Relaxed structures from a DFT study of interstitial H in amorphous In-Ga-Sn-Zn oxide (In:Ga:Sn:Zn = 2:1:1:2)

They can include metastable forms and reference structures, such as a clean host or a free molecule. Learned potentials proposed many of the starting structures, and made any amorphous part.

A periodic cell (Ga10HIn20O85Sn10Zn20, charge -1), relaxed in r2SCAN:
146
Lattice="12.1761 0 0 0 12.1761 0 0 0 12.1761" pbc="T T T"
O 11.26 9.696 0.002
O 8.911 0.06 0.163
Zn 3.157 5.341 0.156
O 10.924 4.299 0.27
O 0.43 0.231 0.354
O 4.729 3.835 0.394
Ga 6.561 3.767 0.427
In 9.749 2.476 0.546
O 3.193 11.784 0.641
O 7.509 2.268 0.946
Zn 9.73 10.627 0.929
In 7.003 0.15 1.087
O 2.264 2.353 1.079
Zn 0.544 3.554 1.107
O 1.55 8.04 1.075
O 1.523 5.184 1.249
Ga 6.035 6.696 1.234
O 7.128 5.236 1.438
In 9.579 5.76 1.37
O 4.216 6.484 1.491
Zn 3.511 8.308 1.469
O 11.149 7.176 1.631
Ga 3.876 2.919 1.716
O 6.633 8.383 1.66
Zn 12.019 9.123 1.677
O 5.6 10.989 2.005
O 10.304 1.252 2.124
O 9.439 3.876 2.334
O 4.673 1.416 2.431
Sn 0.728 6.598 2.389
In 0.095 0.569 2.458
O 8.438 10.689 2.514
O 11.449 10.792 2.523
Sn 3.798 11.678 2.588
Zn 8.304 8.644 2.761
O 3.19 9.703 2.798
Zn 8.03 2.649 2.92
O 0.302 2.724 3.052
O 8.682 6.728 3.102
O 3.475 3.871 3.222
O 7.16 0.744 3.263
Zn 4.018 5.686 3.413
O 2.139 0.489 3.474
O 6.376 3.442 3.566
O 0.502 8.446 3.589
In 9.338 0.19 3.681
O 2.354 6.677 3.751
In 6.604 10.851 3.843
O 11.847 5.591 3.897
O 5.673 6.556 3.924
In 10.76 3.572 4.045
In 7.328 5.291 3.996
In 2.103 2.663 4.202
O 9.914 8.858 4.203
Sn 5.588 1.73 4.306
Sn 2.368 8.733 4.426
In 11.726 10.211 4.519
O 4.732 11.794 4.492
O 11.274 0.202 4.625
O 9.181 2.159 4.564
O 7.108 9.005 4.667
In 10.117 6.771 4.756
O 9.267 4.85 4.959
Ga 5.757 7.862 5.217
O 1.57 10.408 5.213
O 8.291 11.355 5.277
O 3.855 1.948 5.419
O 4.117 8.635 5.383
In 1.095 5.918 5.517
In 2.738 12.098 5.607
O 1.558 3.953 5.718
Sn 8.886 9.455 5.842
O 6.742 1.765 6.007
O 6.92 4.828 6.071
Ga 11.31 1.268 6.18
O 11.058 3.112 6.239
In 8.36 3.3 6.181
O 1.703 7.771 6.168
O 10.86 9.818 6.437
O 0.989 1.1 6.464
O 4.091 5.586 6.513
O 11.401 6.571 6.502
O 8.785 7.54 6.531
Zn 3.004 4.07 7.029
Zn 3.548 7.476 7.001
O 5.987 7.539 7.049
Zn 0.026 8.222 7.143
In 7.821 0.08 7.196
Zn 5.004 1.814 7.284
O 10.111 0.425 7.358
Zn 0.027 4.142 7.587
Sn 5.824 5.429 7.611
O 7.995 10.037 7.56
O 2.89 11.827 7.634
O 5.781 0.083 7.744
O 1.62 5.309 8.021
Zn 10.058 6.45 8.029
O 3.264 2.501 8.13
O 8.633 2.916 8.193
In 11.16 10.942 8.226
O 5.797 3.466 8.311
Sn 7.589 8.161 8.285
Sn 1.715 1.157 8.416
O 3.35 8.434 8.622
O 0.327 9.329 8.572
O 7.384 6.164 8.772
In 2.235 10.179 8.815
O 0.264 2.607 8.865
O 10.782 4.882 8.946
Zn 10.389 2.915 9.085
O 9.461 7.994 9.087
O 4.534 5.886 9.188
O 0.657 11.841 9.274
O 7.79 0.556 9.396
Ga 2.683 5.647 9.448
Sn 7.172 2.611 9.536
In 5.706 11.833 9.744
O 6.407 8.989 9.773
O 3.833 11.043 10.002
Zn 3.984 2.77 10.083
In 4.629 7.778 10.124
O 10.302 11.054 10.086
O 2.407 1.488 10.426
O 5.574 1.733 10.44
Ga 9.216 0.241 10.548
Zn 1.085 3.122 10.572
O 2.693 4.206 10.628
O 9.708 2.048 10.671
Zn 7.652 5.948 10.667
Zn 11.004 5.406 10.837
O 11.945 7.146 10.752
O 7.349 4.024 10.941
O 2.714 6.852 10.912
In 10.162 8.322 11.019
O 1.726 9.726 11.034
Zn 12.151 11.101 11.123
Ga 1.254 7.942 11.388
O 9.313 6.366 11.54
O 6.218 7.048 11.543
Ga 3.374 10.421 11.611
O 6.364 11.143 11.608
H 0.2 2.648 11.797
Sn 6.662 9.166 11.915
O 4.46 8.994 12.011
Ga 2.046 0.937 12.129
O 8.619 9.214 12.11

A periodic cell (Ga10HIn20O85Sn10Zn20, charge -1), relaxed in HSE06:
146
Lattice="12.1761 0 0 0 12.1761 0 0 0 12.1761" pbc="T T T"
O 11.23 9.698 0.003
O 8.881 0.05 0.154
Zn 3.145 5.345 0.161
O 10.918 4.295 0.283
O 0.442 0.23 0.372
O 4.746 3.825 0.4
Ga 6.573 3.759 0.41
In 9.761 2.48 0.56
O 3.195 11.779 0.651
O 7.517 2.267 0.945
Zn 9.689 10.615 0.911
In 7.002 0.149 1.085
O 2.281 2.355 1.084
Zn 0.552 3.56 1.133
O 1.542 8.041 1.07
Ga 6.043 6.691 1.208
O 1.516 5.197 1.269
O 7.131 5.232 1.411
In 9.584 5.751 1.387
O 4.228 6.488 1.483
Zn 3.508 8.309 1.458
O 11.145 7.168 1.638
O 6.643 8.376 1.63
Ga 3.894 2.912 1.715
Zn 12.018 9.131 1.669
O 5.61 11.005 2.015
O 10.294 1.235 2.12
O 9.456 3.874 2.349
O 4.679 1.412 2.441
Sn 0.72 6.613 2.393
In 0.085 0.565 2.466
O 8.452 10.682 2.533
O 11.484 10.789 2.542
Sn 3.805 11.675 2.594
Zn 8.276 8.629 2.792
O 3.201 9.703 2.801
Zn 8.04 2.648 2.92
O 0.297 2.712 3.069
O 8.675 6.708 3.116
O 3.491 3.868 3.215
O 7.166 0.743 3.262
Zn 4.013 5.696 3.398
O 2.149 0.492 3.475
O 6.399 3.434 3.598
O 0.509 8.446 3.588
In 9.335 0.193 3.691
O 2.348 6.687 3.736
In 6.612 10.864 3.844
O 11.837 5.603 3.899
O 5.678 6.551 3.94
In 7.32 5.29 4.02
In 10.758 3.572 4.066
In 2.116 2.671 4.183
O 9.912 8.838 4.223
Sn 5.592 1.72 4.302
Sn 2.368 8.732 4.416
In 11.728 10.206 4.52
O 4.737 11.792 4.486
O 11.263 0.196 4.624
O 9.186 2.156 4.579
O 7.101 9.018 4.664
In 10.101 6.759 4.774
O 9.26 4.84 4.975
Ga 5.755 7.869 5.218
O 1.574 10.402 5.197
O 8.29 11.352 5.285
O 3.86 1.936 5.402
O 4.109 8.622 5.372
In 1.078 5.92 5.497
In 2.72 12.1 5.599
O 1.588 3.976 5.683
Sn 8.89 9.459 5.844
O 6.735 1.746 6
O 6.923 4.834 6.085
O 1.702 7.757 6.145
Ga 11.309 1.265 6.175
O 11.098 3.109 6.222
In 8.323 3.285 6.174
O 10.857 9.836 6.431
O 0.982 1.081 6.473
O 4.102 5.592 6.533
O 11.4 6.578 6.504
O 8.785 7.556 6.536
Zn 2.998 4.077 7.025
Zn 3.542 7.483 6.997
O 5.999 7.544 7.043
Zn 0.039 8.243 7.115
In 7.826 0.061 7.209
O 10.111 0.417 7.349
Zn 4.993 1.799 7.271
Zn 0.03 4.136 7.606
Sn 5.822 5.441 7.613
O 7.999 10.027 7.557
O 2.886 11.83 7.619
O 5.805 0.089 7.77
O 1.627 5.297 8.031
Zn 10.07 6.449 8.039
O 3.253 2.491 8.124
O 8.62 2.919 8.184
In 11.177 10.957 8.224
O 5.789 3.475 8.287
Sn 7.59 8.158 8.281
Sn 1.714 1.153 8.41
O 0.344 9.355 8.54
O 3.352 8.449 8.62
O 7.368 6.171 8.771
In 2.243 10.191 8.814
O 0.269 2.593 8.863
O 10.785 4.877 8.964
Zn 10.372 2.923 9.102
O 9.444 7.975 9.103
O 4.532 5.897 9.186
O 0.672 11.843 9.266
O 7.797 0.587 9.404
Sn 7.146 2.618 9.504
Ga 2.69 5.641 9.454
O 6.404 8.972 9.763
In 5.7 11.851 9.759
O 3.835 11.051 10.002
Zn 3.963 2.759 10.075
In 4.624 7.783 10.109
O 10.319 11.091 10.074
O 2.4 1.477 10.432
O 5.568 1.742 10.418
Ga 9.221 0.26 10.551
Zn 1.09 3.103 10.567
O 2.693 4.207 10.635
O 9.761 2.039 10.701
Zn 7.649 5.942 10.666
O 11.935 7.163 10.762
O 7.349 4.004 10.917
Zn 10.995 5.419 10.857
O 2.704 6.856 10.902
In 10.148 8.308 11.029
O 1.726 9.73 11.035
Zn 12.142 11.108 11.132
Ga 1.254 7.949 11.384
O 6.21 7.053 11.528
O 9.302 6.364 11.565
Ga 3.374 10.428 11.606
O 6.346 11.137 11.609
H 0.207 2.652 11.818
Sn 6.651 9.162 11.893
O 4.455 8.997 11.995
Ga 2.051 0.94 12.144
O 8.596 9.224 12.062

A periodic cell (Ga10HIn20O85Sn10Zn20, charge -1), relaxed in r2SCAN:
146
Lattice="12.1761 0 0 0 12.1761 0 0 0 12.1761" pbc="T T T"
Ga 2.082 1.06 0.025
O 8.994 0.002 0.069
O 11.761 3.197 0.135
O 8.541 8.829 0.145
O 11.233 9.823 0.17
O 0.458 0.365 0.442
Ga 6.745 3.686 0.402
In 9.975 2.189 0.507
O 4.947 3.719 0.581
O 3.186 11.894 0.756
O 7.668 2.188 0.956
In 7.144 0.026 1.118
O 2.386 2.512 1.087
O 1.509 7.869 1.086
Zn 10.085 11.005 1.249
In 9.486 5.825 1.298
Ga 6.021 6.625 1.345
O 7.24 5.222 1.382
O 4.185 6.419 1.401
Zn 0.824 3.612 1.501
Zn 3.493 8.239 1.47
O 6.446 8.376 1.698
Zn 12.038 8.906 1.795
Ga 3.975 2.962 1.895
O 11.219 6.975 1.942
O 9.735 3.847 2.039
O 5.596 11.011 2.027
O 10.327 0.896 2.114
Sn 0.956 6.114 2.217
Zn 8.313 8.74 2.45
O 8.429 10.763 2.438
In 0.183 0.511 2.595
O 4.658 1.435 2.631
O 11.714 10.697 2.587
Sn 3.811 11.661 2.682
Zn 8.107 2.846 2.786
O 3.101 9.68 2.751
O 8.673 6.861 2.971
O 0.359 2.59 3.204
O 7.158 0.732 3.312
O 3.34 3.883 3.333
O 2.175 0.45 3.604
O 6.47 3.526 3.615
O 2.407 6.638 3.744
In 9.26 0.276 3.813
O 0.402 8.362 3.824
O 12.054 5.423 3.94
O 5.698 6.534 3.857
In 6.595 10.844 3.87
In 10.843 3.631 4.01
In 7.451 5.436 4.104
Zn 4.066 5.475 4.127
In 10.521 6.934 4.216
O 9.888 8.973 4.152
Sn 5.724 1.784 4.38
O 9.176 2.317 4.365
In 2.142 2.544 4.411
Sn 2.337 8.67 4.417
O 7.124 9.002 4.626
In 11.737 10.205 4.612
O 4.722 11.685 4.57
O 11.216 0.173 4.689
O 9.414 5.02 4.799
Ga 5.742 7.907 5.106
O 4.134 8.708 5.294
O 1.602 10.355 5.301
O 8.275 11.33 5.304
O 3.969 1.894 5.508
In 1.157 5.921 5.589
In 2.84 11.973 5.708
O 1.435 3.878 5.801
Sn 8.854 9.389 5.83
O 6.903 1.768 6.044
In 8.521 3.349 6.142
O 7.112 4.902 6.136
O 4.18 5.208 6.111
Ga 11.291 1.232 6.239
O 10.877 3.051 6.222
O 11.42 6.785 6.269
O 1.892 7.724 6.268
O 0.96 1.1 6.484
O 10.802 9.792 6.49
O 8.629 7.53 6.592
O 5.88 7.511 6.929
Zn 2.952 4.076 7.069
Zn 3.683 7.798 7.142
Zn 0.141 8.275 7.092
In 7.774 0.043 7.213
Zn 4.879 1.781 7.339
O 10.092 0.396 7.415
Zn 12.145 4.1 7.492
Sn 5.721 5.424 7.477
O 7.909 10.003 7.537
Zn 9.954 6.507 7.621
O 2.842 11.941 7.747
O 5.722 0.084 7.758
O 1.536 5.295 7.918
O 3.149 2.515 8.177
O 8.524 2.913 8.173
O 5.657 3.497 8.243
In 11.179 10.925 8.238
Sn 7.499 8.132 8.287
Sn 1.593 1.23 8.47
O 0.431 9.389 8.525
O 10.624 4.956 8.586
O 4.138 6.222 8.62
O 3.692 8.96 8.64
O 0.068 2.588 8.8
O 7.055 6.204 8.847
Zn 10.235 3.003 9.038
In 2.241 10.334 8.97
O 9.316 7.84 9.176
O 7.744 0.545 9.386
Sn 7.024 2.599 9.438
O 0.565 11.896 9.403
Ga 2.398 5.611 9.501
O 6.384 8.979 9.815
In 5.682 11.77 9.764
O 10.129 10.82 10.011
Zn 3.903 2.718 10.076
In 4.58 7.739 10.067
O 3.703 11.418 10.214
Zn 11.019 5.845 10.284
Ga 9.217 0.179 10.447
O 5.497 1.689 10.379
O 2.112 1.773 10.514
O 0.695 5.012 10.539
O 9.897 1.906 10.586
O 3.327 4.437 10.586
Zn 7.698 5.918 10.642
Zn 0.476 3.002 10.668
O 2.607 7.047 10.707
O 11.783 7.565 10.775
O 7.331 3.953 10.86
In 10.061 8.768 10.907
O 1.726 9.853 11.175
Zn 0.09 11.135 11.302
O 9.45 5.955 11.445
Ga 1.22 8.062 11.389
H 0.898 5.196 11.466
O 6.13 6.929 11.554
O 6.434 11.069 11.616
Ga 3.414 10.518 11.733
Sn 6.598 9.067 11.929
O 4.411 9.012 11.992
Zn 3.856 5.301 12.111

A periodic cell (Ga10HIn20O85Sn10Zn20, charge -1), relaxed in HSE06:
146
Lattice="12.1761 0 0 0 12.1761 0 0 0 12.1761" pbc="T T T"
Ga 2.1 1.066 0.048
O 11.779 3.159 0.148
O 8.544 8.852 0.072
O 8.984 12.17 0.068
O 11.238 9.839 0.154
Ga 6.758 3.668 0.386
O 0.495 0.351 0.48
In 9.985 2.189 0.515
O 4.963 3.7 0.592
O 3.212 11.892 0.759
O 7.672 2.176 0.964
In 7.155 0.002 1.13
O 2.406 2.523 1.095
O 1.496 7.86 1.075
Zn 10.073 10.996 1.246
O 7.247 5.218 1.338
In 9.479 5.821 1.306
Ga 6.041 6.623 1.282
O 4.212 6.418 1.385
Zn 0.827 3.604 1.518
Zn 3.489 8.229 1.454
O 6.476 8.363 1.654
Zn 12.029 8.908 1.786
Ga 3.992 2.954 1.907
O 11.206 6.972 1.95
O 9.748 3.849 2.039
O 10.321 0.897 2.116
O 5.604 11.028 2.056
Sn 0.935 6.127 2.223
Zn 8.26 8.739 2.535
O 8.425 10.771 2.454
In 0.169 0.508 2.612
O 11.696 10.697 2.593
O 4.655 1.432 2.665
O 3.102 9.671 2.749
Sn 3.808 11.653 2.693
Zn 8.126 2.852 2.782
O 8.663 6.839 2.98
O 0.36 2.583 3.227
O 7.148 0.738 3.335
O 3.367 3.879 3.344
O 2.171 0.454 3.606
O 6.497 3.539 3.621
O 2.389 6.641 3.732
In 9.254 0.277 3.814
O 0.401 8.366 3.816
O 12.033 5.428 3.941
O 5.708 6.538 3.895
In 6.574 10.882 3.906
In 10.841 3.629 4.017
In 7.445 5.442 4.135
Zn 4.061 5.493 4.141
In 10.501 6.922 4.224
O 9.871 8.953 4.166
Sn 5.737 1.823 4.382
O 9.183 2.311 4.369
In 2.157 2.554 4.405
Sn 2.329 8.666 4.406
O 7.111 9.027 4.617
In 11.726 10.195 4.603
O 4.67 11.635 4.577
O 11.204 0.166 4.685
O 9.405 5.006 4.799
Ga 5.743 7.92 5.119
O 4.114 8.673 5.293
O 1.589 10.345 5.282
O 8.272 11.334 5.312
O 3.988 1.892 5.493
In 1.132 5.923 5.575
In 2.811 11.962 5.7
O 1.454 3.896 5.786
Sn 8.852 9.399 5.836
O 6.907 1.763 6.037
In 8.519 3.338 6.139
O 7.117 4.89 6.149
O 4.192 5.22 6.129
Ga 11.285 1.232 6.23
O 10.883 3.049 6.216
O 1.878 7.71 6.245
O 11.412 6.792 6.266
O 0.946 1.09 6.499
O 10.793 9.811 6.479
O 8.624 7.548 6.588
O 5.889 7.516 6.935
Zn 2.95 4.09 7.077
Zn 3.672 7.777 7.134
Zn 0.148 8.296 7.067
In 7.774 0.037 7.222
Zn 4.868 1.773 7.33
O 10.092 0.392 7.403
Zn 12.144 4.1 7.514
Sn 5.73 5.43 7.481
O 7.899 10 7.529
Zn 9.95 6.514 7.628
O 2.825 11.942 7.733
O 5.74 0.096 7.778
O 1.542 5.289 7.934
O 3.136 2.504 8.17
O 8.521 2.91 8.165
O 5.657 3.501 8.23
In 11.187 10.943 8.23
Sn 7.498 8.13 8.281
Sn 1.585 1.228 8.47
O 0.438 9.426 8.491
O 10.626 4.959 8.599
O 4.156 6.216 8.634
O 3.653 8.937 8.633
O 0.074 2.585 8.812
O 7.075 6.201 8.827
In 2.248 10.342 8.964
Zn 10.226 3.006 9.052
O 9.308 7.843 9.17
O 7.748 0.566 9.388
Sn 7.016 2.603 9.413
O 0.57 11.902 9.406
Ga 2.402 5.614 9.512
O 6.376 8.966 9.796
In 5.688 11.802 9.78
O 10.11 10.834 9.977
Zn 3.888 2.715 10.062
In 4.57 7.752 10.056
O 3.723 11.399 10.201
Zn 11.019 5.858 10.3
O 5.498 1.704 10.36
Ga 9.214 0.187 10.452
O 2.117 1.754 10.525
O 9.902 1.905 10.604
O 3.314 4.432 10.591
O 0.69 5.021 10.566
Zn 7.709 5.904 10.63
Zn 0.5 3.006 10.677
O 2.606 7.053 10.701
O 7.327 3.933 10.842
O 11.78 7.595 10.753
In 10.069 8.809 10.872
O 1.746 9.853 11.172
Zn 0.13 11.142 11.321
Ga 1.22 8.067 11.38
H 0.896 5.204 11.488
O 9.453 5.912 11.462
O 6.135 6.936 11.52
O 6.423 11.065 11.619
Ga 3.434 10.52 11.728
Sn 6.614 9.063 11.893
O 4.423 9.012 11.983
Zn 3.863 5.27 12.123

A periodic cell (Ga10In20O85Sn10Zn20), relaxed in r2SCAN:
145
Lattice="12.1761 0 0 0 12.1761 0 0 0 12.1761" pbc="T T T"
O 8.862 0.004 0.012
O 11.575 3.251 0.056
O 8.582 8.858 0.099
Ga 6.713 3.69 0.412
O 0.525 0.445 0.481
In 9.849 2.145 0.464
O 4.92 3.719 0.588
O 3.201 11.863 0.752
O 7.618 2.175 0.954
O 2.383 2.561 1.028
In 7.034 0.025 1.071
O 1.523 7.86 1.096
Zn 9.956 11.024 1.17
In 9.48 5.789 1.329
Ga 6.007 6.609 1.309
Zn 0.605 3.139 1.416
O 7.215 5.195 1.448
O 4.17 6.401 1.374
Zn 3.532 8.23 1.469
Zn 11.86 9.002 1.456
O 11.19 7.104 1.687
O 6.5 8.34 1.676
Ga 3.949 2.983 1.909
O 10.318 0.821 2.045
O 5.561 10.976 2.01
O 9.696 3.806 2.076
O 8.427 10.708 2.442
Zn 8.326 8.671 2.521
O 11.706 10.589 2.542
In 0.163 0.404 2.611
O 4.608 1.421 2.605
Sn 0.735 6.734 2.627
Sn 3.787 11.649 2.682
Zn 8.062 2.748 2.802
O 3.151 9.641 2.792
O 8.692 6.77 3.045
O 0.316 2.551 3.227
O 7.133 0.688 3.271
O 3.229 3.899 3.304
O 2.148 0.431 3.59
O 6.382 3.432 3.567
In 9.251 0.218 3.77
O 5.659 6.509 3.829
O 2.435 6.632 3.8
O 0.52 8.328 3.846
In 6.588 10.793 3.828
O 11.951 5.503 3.909
In 10.799 3.591 4.006
In 7.351 5.305 4.011
Zn 4.063 5.408 4.141
O 9.932 8.885 4.163
Sn 5.675 1.687 4.369
O 9.152 2.235 4.364
In 2.106 2.538 4.439
Sn 2.442 8.714 4.507
O 11.226 0.118 4.631
O 7.169 8.954 4.563
In 11.735 10.138 4.572
O 4.732 11.693 4.559
In 10.163 6.807 4.683
O 9.319 4.873 4.831
Ga 5.795 7.861 5.084
O 1.595 10.368 5.285
O 8.256 11.304 5.28
O 4.213 8.697 5.377
O 3.923 1.864 5.494
In 1.193 5.916 5.687
In 2.814 12.004 5.73
O 1.406 3.888 5.81
Sn 8.873 9.399 5.815
O 6.858 1.712 6.03
O 7.038 4.815 6.058
O 4.156 5.181 6.097
Ga 11.283 1.211 6.19
O 10.882 3.032 6.185
In 8.472 3.274 6.151
O 1.905 7.757 6.302
O 11.47 6.693 6.398
O 0.956 1.11 6.454
O 8.803 7.464 6.469
O 10.834 9.768 6.47
O 6.013 7.465 6.878
Zn 2.946 4.091 7.124
Zn 0.138 8.275 7.133
Zn 3.71 7.763 7.203
In 7.7 12.164 7.182
O 10.078 0.37 7.338
Zn 4.876 1.771 7.327
Zn 12.117 4.09 7.529
Sn 5.737 5.388 7.458
O 7.861 9.932 7.474
O 5.636 0.018 7.706
Zn 9.996 6.482 7.834
O 2.772 11.922 7.764
O 1.542 5.299 7.935
O 3.142 2.487 8.153
O 8.526 2.932 8.183
O 5.662 3.46 8.228
Sn 7.494 8.079 8.248
In 11.166 10.947 8.219
Sn 1.564 1.238 8.483
O 4.222 6.272 8.531
O 0.405 9.407 8.553
O 10.668 4.924 8.712
O 3.741 9.004 8.652
O 0.059 2.579 8.822
O 7.167 6.125 8.784
In 2.234 10.308 8.989
Zn 10.231 3.016 9.096
O 9.311 7.846 9.109
O 7.667 0.529 9.305
Sn 7.029 2.592 9.444
O 0.523 11.907 9.433
Ga 2.19 5.551 9.644
In 5.611 11.773 9.727
O 6.416 8.907 9.795
O 9.904 10.767 9.829
Zn 3.919 2.735 10.034
In 4.596 7.694 10.047
O 3.636 11.455 10.24
Ga 9.119 0.133 10.384
O 5.49 1.678 10.38
O 2.112 1.812 10.506
O 3.466 4.498 10.473
Zn 11.165 5.734 10.527
O 9.772 1.863 10.552
Zn 7.74 5.883 10.614
Zn 0.557 3.161 10.674
O 0.77 5.047 10.729
O 2.634 7.079 10.658
O 11.758 7.616 10.778
In 10.046 8.811 10.806
O 7.319 3.941 10.878
O 1.731 9.825 11.226
Zn 0.199 11.242 11.293
Ga 1.229 8.007 11.36
O 9.461 5.916 11.478
O 6.168 6.891 11.543
O 6.361 11.035 11.574
Ga 3.444 10.478 11.729
Sn 6.634 9.036 11.896
O 4.437 8.975 11.99
Zn 3.844 5.295 12.07
Ga 2.176 1.056 12.165
O 11.16 10.035 12.169
